Relaxed crystal structures

CaYRh (Pnma), relaxed in r2SCAN:
{"group": "Pnma", "cell": {"a": 7.832, "b": 4.415, "c": 8.762}, "sites": [["Ca", "4c", 0.0221, 0.25, 0.1681], ["Y", "4c", 0.1486, 0.25, 0.5695], ["Rh", "4c", 0.2866, 0.25, 0.8831]]}

RaCaSn (Pnma), relaxed in r2SCAN:
{"group": "Pnma", "cell": {"a": 9.12, "b": 5.396, "c": 9.76}, "sites": [["Ra", "4c", 0.0212, 0.25, 0.1795], ["Ca", "4c", 0.1417, 0.25, 0.5718], ["Sn", "4c", 0.2827, 0.25, 0.8917]]}

LiCaIr (Pnma), relaxed in r2SCAN:
{"group": "Pnma", "cell": {"a": 6.984, "b": 4.02, "c": 8.06}, "sites": [["Ca", "4c", 0.0292, 0.25, 0.1799], ["Li", "4c", 0.1366, 0.25, 0.5583], ["Ir", "4c", 0.2666, 0.25, 0.8734]]}
